Relaxed structures: Pbcn W2C(101) on Fm-3m ThN(111)

1 cell of W2C(101) on 4 of ThN(111), with [010] along [1-21]; the film is strained by +4.2% and +4.1% in the plane and −2.9% along its normal. The learned potential PET-MAD placed the film on the substrate, for up to three pairs of terminations. DFT then relaxed up to 6 Å on each side of the interface, with the rest of the substrate held and the rest of the film rigid, and the same atoms of each slab alone.

The interface (14 C, 16 N, 16 Th and 28 W atoms), relaxed in r2SCAN+rVV10:
74
Lattice="0 6.3202 0 -7.298 0 0 0 0 35.84" pbc="T T F"
N -5.479 1.055 6.663
N -1.83 1.055 6.663
N -3.655 4.215 6.663
N -0.005 4.215 6.663
Th -3.652 0.002 7.428
Th -0.003 0.002 7.428
Th -5.476 3.162 7.428
Th -1.827 3.162 7.428
N -3.649 2.108 9.296
N 0 2.108 9.296
N -5.474 5.268 9.296
N -1.825 5.268 9.296
Th -5.476 1.054 10.545
Th -1.827 1.054 10.545
Th -3.651 4.214 10.545
Th -0.002 4.214 10.545
N -3.655 0.006 11.971
N -0.002 0.036 12.023
N -5.465 3.158 11.991
N -1.833 3.168 11.992
Th -3.667 2.11 13.536
Th -0.001 2.12 13.574
Th -5.496 5.275 13.567
Th -1.802 5.289 13.562
N -5.483 1.054 14.954
N -1.66 1.087 15.046
N -3.787 4.145 14.953
N -0.038 4.281 15.046
Th -3.491 6.3 16.337
Th -1.97 3.167 16.412
Th -5.629 3.213 16.549
Th -7.074 0.067 16.758
W -4.177 1.551 18.739
C -2.826 3.185 18.835
C -6.468 4.746 18.757
W -4.369 4.681 18.882
W -1.249 4.602 19.216
W -1.383 1.648 19.258
W -6.412 3.03 20.146
W -6.331 6.251 20.316
C -1.184 6.25 20.54
C -4.848 1.523 20.634
W -3.312 6.24 20.806
W -3.319 3.081 20.939
W -1.041 1.552 21.955
W -1.011 4.713 22.027
C -6.85 3.126 22.202
C -3.18 4.737 22.291
W -5.36 4.716 22.515
W -5.388 1.601 22.6
W -3.039 3.13 23.671
W -3.039 6.288 23.711
C -1.571 1.548 23.974
C -5.197 6.256 23.971
W -0.066 6.273 24.225
W -0.082 3.12 24.274
W -5.046 1.534 25.369
W -5.055 4.713 25.424
C -7.241 4.74 25.626
C -3.607 3.118 25.703
W -2.096 4.69 25.921
W -2.142 1.527 25.966
W -7.045 3.167 27.041
W -7.087 6.201 27.18
C -5.609 1.508 27.338
C -1.949 6.26 27.408
W -4.067 6.281 27.636
W -4.028 3.017 27.753
W -1.629 1.745 28.546
W -1.903 4.551 28.652
W -6.047 4.633 28.986
C -3.959 4.716 29.023
W -6.314 1.649 29.17
C -0.344 3.272 29.316

The strained slab of Pbcn W2C(101) alone (14 C and 28 W atoms), relaxed in r2SCAN+rVV10:
42
Lattice="0 6.3202 0 -7.298 0 0 0 0 24" pbc="T T F"
C -2.813 3.336 6.624
W -4.115 1.691 6.805
C -6.503 4.779 6.923
W -4.423 4.704 6.987
W -1.241 4.606 7.288
W -1.5 1.802 7.418
W -6.425 3.04 8.202
W -6.411 0.006 8.322
C -1.239 6.304 8.541
C -4.85 1.565 8.626
W -3.384 6.261 8.8
W -3.392 3.206 8.904
W -1.048 1.593 9.985
W -1.074 4.749 10.03
C -6.872 3.16 10.232
C -3.224 4.798 10.33
W -5.399 1.621 10.603
W -5.391 4.752 10.57
W -3.069 0.02 11.736
W -3.07 3.182 11.696
C -1.602 1.6 12
C -5.228 6.309 11.997
W -0.096 0.005 12.25
W -0.113 3.172 12.3
W -5.077 1.587 13.395
W -5.086 4.765 13.449
C -3.638 3.17 13.729
C -7.272 4.792 13.652
W -2.127 4.742 13.947
W -2.173 1.579 13.992
W -7.076 3.219 15.067
W -7.118 6.253 15.205
C -5.64 1.56 15.363
C -1.98 6.312 15.433
W -4.098 0.013 15.662
W -4.059 3.069 15.779
W -1.659 1.798 16.571
W -1.933 4.604 16.677
W -6.078 4.686 17.011
C -3.99 4.768 17.048
W -6.345 1.701 17.196
C -0.375 3.325 17.342

The interface (14 C, 16 N, 16 Th and 28 W atoms), relaxed in r2SCAN+rVV10:
74
Lattice="0 6.3202 0 -7.298 0 0 0 0 35.84" pbc="T T F"
N -5.479 1.055 6.546
N -1.83 1.055 6.546
N -3.655 4.215 6.546
N -0.005 4.215 6.546
Th -3.652 0.002 7.31
Th -0.003 0.002 7.31
Th -5.476 3.162 7.31
Th -1.827 3.162 7.31
N -3.649 2.108 9.179
N 0 2.108 9.179
N -5.474 5.268 9.179
N -1.825 5.268 9.179
Th -5.476 1.054 10.427
Th -1.827 1.054 10.427
Th -3.651 4.214 10.427
Th -0.002 4.214 10.427
N -3.657 0.009 11.836
N -7.285 0.038 11.895
N -5.472 3.133 11.879
N -1.819 3.151 11.88
Th -3.637 2.138 13.44
Th -1.816 5.249 13.404
Th -7.275 2.137 13.491
Th -5.484 5.226 13.453
N -5.526 1.066 14.809
N -1.777 1.18 14.875
N -3.68 4.062 14.956
N -7.203 4.209 14.968
Th -3.636 6.314 16.052
Th -0.164 6.27 16.371
Th -1.706 3.181 16.471
Th -5.364 3.049 16.801
W -5.305 5.954 18.319
C -1.434 0.142 18.942
W -2.914 4.896 18.895
W -2.936 1.644 18.984
C -5.071 1.678 19.014
W -0.073 4.818 19.356
W -7.185 1.576 19.457
W -4.878 3.286 20.429
W -4.707 0.267 20.675
C -7.037 3.237 20.766
C -3.343 4.846 20.878
W -1.895 3.226 21.044
W -1.837 0.096 21.126
W -6.926 4.824 22.207
W -6.899 1.686 22.264
C -1.745 1.725 22.538
C -5.449 0.077 22.575
W -3.883 1.669 22.82
W -3.994 4.809 22.84
W -1.597 0.111 23.942
W -1.597 3.27 23.982
C -3.756 3.238 24.243
C -0.13 4.85 24.245
W -5.938 0.102 24.546
W -5.922 3.255 24.496
W -3.62 4.851 25.61
W -3.648 1.73 25.713
C -2.178 0.124 25.943
C -5.81 1.697 25.952
W -0.65 1.68 26.185
W -0.713 4.816 26.226
W -5.537 0.022 27.372
W -5.594 3.27 27.431
C -0.505 3.288 27.659
C -4.139 4.806 27.742
W -2.696 3.292 27.827
W -2.596 6.316 27.947
W -0.227 5.137 28.766
W -0.556 1.658 28.906
W -4.693 1.568 29.187
C -2.6 1.734 29.25
C -6.306 0.317 29.451

The strained slab of Pbcn W2C(101) alone (14 C and 28 W atoms), relaxed in r2SCAN+rVV10:
42
Lattice="0 6.3202 0 -7.298 0 0 0 0 25.6" pbc="T T F"
W -5.123 6.037 7.123
C -1.374 0.174 7.821
C -5.051 1.617 7.916
W -2.842 5.021 7.937
W -2.875 1.611 8.135
W -7.143 1.491 8.503
W -7.219 5.089 8.513
W -4.849 3.192 9.38
W -4.844 0.061 9.558
C -6.98 3.266 9.712
C -3.33 4.803 9.85
W -1.832 3.194 9.958
W -1.906 0.121 10.13
W -6.869 1.713 11.231
W -6.825 4.81 11.182
C -1.721 1.747 11.512
C -5.402 0.099 11.554
W -3.88 1.696 11.774
W -3.932 4.835 11.823
W -1.566 0.123 12.914
W -1.566 3.282 12.954
C -3.725 3.25 13.215
C -0.099 4.862 13.218
W -5.908 0.114 13.518
W -5.891 3.266 13.469
W -3.589 4.863 14.582
W -3.617 1.742 14.685
C -2.147 0.136 14.916
C -5.779 1.709 14.924
W -0.62 1.692 15.158
W -0.683 4.828 15.198
W -5.506 0.034 16.344
W -5.563 3.282 16.403
C -0.474 3.3 16.631
C -4.108 4.818 16.714
W -2.665 3.304 16.799
W -2.565 0.008 16.919
W -0.196 5.149 17.738
W -0.525 1.67 17.879
W -4.662 1.579 18.159
C -2.569 1.746 18.222
C -6.276 0.329 18.424

The interface (14 C, 16 N, 16 Th and 28 W atoms), relaxed in r2SCAN+rVV10:
74
Lattice="0 6.3202 0 -7.298 0 0 0 0 36" pbc="T T F"
N -5.479 1.055 6.532
N -1.83 1.055 6.532
N -3.655 4.215 6.532
N -0.005 4.215 6.532
Th -3.652 0.002 7.296
Th -0.003 0.002 7.296
Th -5.476 3.162 7.296
Th -1.827 3.162 7.296
N -3.649 2.108 9.165
N 0 2.108 9.165
N -5.474 5.268 9.165
N -1.825 5.268 9.165
Th -5.476 1.054 10.413
Th -1.827 1.054 10.413
Th -3.651 4.214 10.413
Th -0.002 4.214 10.413
N -0.003 6.313 11.82
N -3.64 0.03 11.89
N -5.456 3.16 11.853
N -1.82 3.157 11.871
Th -7.276 2.103 13.407
Th -3.626 2.142 13.437
Th -1.831 5.246 13.42
Th -5.474 5.258 13.38
N -5.429 1.12 14.831
N -1.908 1.058 14.913
N -0.035 4.073 14.929
N -3.55 4.263 14.909
Th -7.296 6.283 16.141
Th -3.765 0.027 16.329
Th -5.301 3.242 16.394
Th -1.541 3.004 16.628
C -0.743 0.292 18.444
C -4.352 4.903 18.447
W -2.227 5.11 18.669
W -6.441 4.978 18.845
W -6.549 1.648 18.928
W -4.286 0.385 19.822
W -4.21 3.402 19.949
C -2.756 1.881 20.103
C -6.386 3.417 20.177
W -1.248 3.398 20.397
W -1.272 0.469 20.492
W -6.174 1.882 21.602
W -6.189 5.018 21.652
C -4.714 0.267 21.84
C -1.053 4.999 21.846
W -3.193 4.972 22.064
W -3.265 1.836 22.193
W -0.868 0.268 23.256
W -0.938 3.471 23.317
C -6.735 1.874 23.578
C -3.063 3.485 23.576
W -5.229 3.469 23.829
W -5.246 0.301 23.879
W -2.929 1.899 24.975
W -2.933 5.019 25.025
C -1.45 0.301 25.224
C -5.112 4.995 25.261
W -0.006 1.889 25.602
W -7.27 5.019 25.559
W -4.957 0.281 26.638
W -4.994 3.544 26.827
C -3.525 1.939 26.939
C -7.149 3.446 27.086
W -2.02 0.33 27.205
W -1.98 3.536 27.336
W -6.909 1.645 28.29
W -7.007 5.215 28.282
W -3.956 5.103 28.671
C -1.788 5.054 28.823
C -5.444 0.239 28.874
W -3.979 1.718 28.851
W -1.697 0.615 29.623

The strained slab of Pbcn W2C(101) alone (14 C and 28 W atoms), relaxed in r2SCAN+rVV10:
42
Lattice="0 6.3202 0 -7.298 0 0 0 0 25.6" pbc="T T F"
C -0.549 0.071 7.145
C -4.247 4.979 7.393
W -2.154 5.12 7.48
W -6.3 5.076 7.745
W -6.616 1.594 7.839
W -4.268 0.403 8.681
W -4.202 3.416 8.791
C -2.739 1.9 8.899
C -6.381 3.43 8.935
W -1.306 0.393 9.202
W -1.253 3.413 9.184
W -6.135 1.916 10.387
W -6.19 4.98 10.445
C -4.698 0.28 10.666
C -1.048 5.003 10.658
W -3.185 5.018 10.933
W -3.226 1.83 11.017
W -0.894 0.296 12.047
W -0.912 3.45 12.134
C -6.725 1.873 12.386
C -3.053 3.485 12.384
W -5.219 3.468 12.638
W -5.236 0.301 12.687
W -2.919 1.899 13.783
W -2.922 5.018 13.833
C -1.44 0.301 14.033
C -5.102 4.995 14.069
W -7.294 1.889 14.41
W -7.26 5.019 14.367
W -4.946 0.28 15.446
W -4.984 3.543 15.635
C -3.515 1.939 15.747
C -7.138 3.446 15.894
W -2.01 0.33 16.013
W -1.97 3.535 16.144
W -6.898 1.644 17.098
W -6.997 5.215 17.091
W -3.946 5.103 17.479
C -1.777 5.053 17.632
C -5.434 0.238 17.682
W -3.969 1.717 17.66
W -1.687 0.615 18.431
